Relaxed structures: P-3m1 Ag2F(10-10) on I-4 ZnGa2Te4(100)

4 cells of Ag2F(10-10) on 1 of ZnGa2Te4(100), with [1-210] along [010]; the film is strained by +3.5% and +0.6% in the plane and −2.3% along its normal. The learned potential PET-MAD placed the film on the substrate, for up to three pairs of terminations. DFT then relaxed up to 6 Å on each side of the interface, with the rest of the substrate held and the rest of the film rigid, and the same atoms of each slab alone.

The interface (40 Ag, 20 F, 16 Ga, 32 Te and 8 Zn atoms), relaxed in r2SCAN+rVV10:
116
Lattice="5.9775 0 0 0 11.8225 0 0 0 50.4" pbc="T T F"
Te 4.536 7.309 6.706
Te 1.435 10.416 6.794
Ga 5.94 8.798 8.213
Zn 3.367 6.391 8.729
Ga 2.614 11.374 8.796
Te 1.415 1.615 9.799
Te 4.578 4.334 9.82
Te 1.5 7.566 10.06
Te 4.485 10.184 10.057
Zn 0.006 0.038 11.443
Ga 3.004 2.971 11.439
Ga 0.007 5.898 11.431
Te 4.397 7.489 12.83
Te 1.596 10.245 12.846
Te 4.569 1.577 13.033
Te 1.393 4.334 13.018
Ga 2.989 0 14.426
Zn 2.989 5.911 14.426
Ga 0 8.867 14.426
Te 1.409 1.577 15.819
Te 4.585 4.334 15.835
Te 1.58 7.489 16.022
Te 4.381 10.245 16.006
Zn 0 0 17.415
Ga 2.989 2.956 17.415
Ga 0 5.911 17.415
Te 4.397 7.489 18.808
Te 1.596 10.245 18.823
Te 4.569 1.577 19.011
Te 1.393 4.334 18.995
Ga 2.989 0 20.404
Zn 2.989 5.911 20.404
Ga 0 8.867 20.404
Te 1.409 1.577 21.796
Te 4.585 4.334 21.812
Te 1.58 7.489 22
Te 4.381 10.245 21.984
Zn 0 0 23.392
Ga 2.989 2.956 23.392
Ga 0 5.911 23.392
Te 4.397 7.489 24.785
Te 1.596 10.245 24.801
Te 4.569 1.577 24.988
Te 1.393 4.334 24.973
Ga 3.027 11.766 26.347
Zn 2.92 5.97 26.447
Ga 0.055 8.793 26.39
Te 1.522 1.663 27.623
Te 4.64 4.514 27.842
Te 4.35 10.123 27.959
Te 1.46 7.455 28.124
Zn 5.695 0.294 28.767
Ga 2.986 3.133 29.287
Ga 5.379 6.32 29.727
Te 4.634 1.599 30.651
Te 1.546 4.463 31.044
Ag 3.184 6.441 31.938
Ag 5.926 6.56 32.224
Ag 2.983 0.373 32.433
Ag 0.09 0.301 32.544
F 1.498 8.053 33.021
F 4.37 8.236 32.988
F 1.497 2.113 33.278
F 4.458 2.315 33.545
Ag 0.024 3.981 33.73
Ag 2.935 4.013 33.682
Ag 2.905 9.803 33.863
Ag 5.966 9.756 33.897
Ag 4.456 6.15 34.714
Ag 1.481 6.171 34.727
Ag 4.462 0.21 34.846
Ag 1.507 0.18 34.87
F 5.934 7.891 35.537
F 2.967 7.872 35.567
F 0.024 1.893 35.75
F 2.938 1.89 35.766
Ag 4.454 3.68 36.227
Ag 1.484 3.693 36.283
Ag 1.468 9.605 36.419
Ag 4.444 9.617 36.389
Ag 2.967 5.896 37.24
Ag 5.955 5.891 37.234
Ag 2.972 0.012 37.33
Ag 5.949 0.012 37.318
F 1.471 1.765 38.067
F 4.459 1.765 38.067
F 1.471 7.677 38.067
F 4.459 7.677 38.067
Ag 2.963 3.551 38.908
Ag 5.952 3.551 38.908
Ag 2.963 9.463 38.908
Ag 5.952 9.463 38.908
Ag 1.472 5.79 39.803
Ag 4.461 5.79 39.803
Ag 1.472 11.702 39.803
Ag 4.461 11.702 39.803
F 2.972 1.433 40.827
F 5.96 1.433 40.827
F 2.972 7.345 40.827
F 5.96 7.345 40.827
Ag 1.464 3.348 41.276
Ag 4.452 3.348 41.276
Ag 1.464 9.259 41.276
Ag 4.452 9.259 41.276
Ag 2.956 5.307 42.582
Ag 5.945 5.307 42.582
Ag 2.956 11.219 42.582
Ag 5.945 11.219 42.582
Ag 2.957 2.653 43.5
Ag 5.946 2.653 43.5
Ag 2.957 8.565 43.5
Ag 5.946 8.565 43.5
F 1.467 0.865 43.666
F 4.455 0.865 43.666
F 1.467 6.776 43.666
F 4.455 6.776 43.666

The strained slab of P-3m1 Ag2F(10-10) alone (40 Ag and 20 F atoms), relaxed in r2SCAN+rVV10:
60
Lattice="5.9775 0 0 0 11.8225 0 0 0 25.6" pbc="T T F"
F 1.46 2.787 7.241
F 4.449 2.77 7.243
F 1.46 8.683 7.246
F 4.449 8.699 7.243
Ag 2.949 0.996 7.451
Ag 5.95 0.996 7.45
Ag 2.961 6.909 7.45
Ag 5.937 6.908 7.45
Ag 2.958 4.263 8.318
Ag 5.941 4.263 8.319
Ag 2.952 10.174 8.323
Ag 5.947 10.174 8.323
Ag 1.461 0.28 9.676
Ag 4.45 0.281 9.671
Ag 1.461 6.191 9.67
Ag 4.45 6.19 9.674
F 2.957 2.198 10.052
F 5.945 2.199 10.051
F 2.956 8.108 10.053
F 5.946 8.108 10.053
Ag 1.464 3.74 11.046
Ag 4.452 3.739 11.049
Ag 1.464 9.65 11.048
Ag 4.452 9.651 11.046
Ag 2.957 5.887 12.053
Ag 5.947 5.886 12.052
Ag 2.958 11.797 12.053
Ag 5.946 11.797 12.053
F 1.465 1.735 12.769
F 4.454 1.735 12.769
F 1.465 7.646 12.769
F 4.454 7.646 12.769
Ag 2.958 3.521 13.61
Ag 5.947 3.521 13.61
Ag 2.958 9.433 13.61
Ag 5.947 9.433 13.61
Ag 1.467 5.76 14.505
Ag 4.456 5.76 14.505
Ag 1.467 11.672 14.505
Ag 4.456 11.672 14.505
F 2.966 1.403 15.529
F 5.955 1.403 15.529
F 2.966 7.314 15.529
F 5.955 7.314 15.529
Ag 1.458 3.318 15.978
Ag 4.447 3.318 15.978
Ag 1.458 9.229 15.978
Ag 4.447 9.229 15.978
Ag 2.95 5.277 17.285
Ag 5.939 5.277 17.285
Ag 2.95 11.188 17.285
Ag 5.939 11.188 17.285
Ag 2.952 2.623 18.203
Ag 5.941 2.623 18.203
Ag 2.952 8.534 18.203
Ag 5.941 8.534 18.203
F 1.461 0.834 18.368
F 4.45 0.834 18.368
F 1.461 6.746 18.368
F 4.45 6.746 18.368
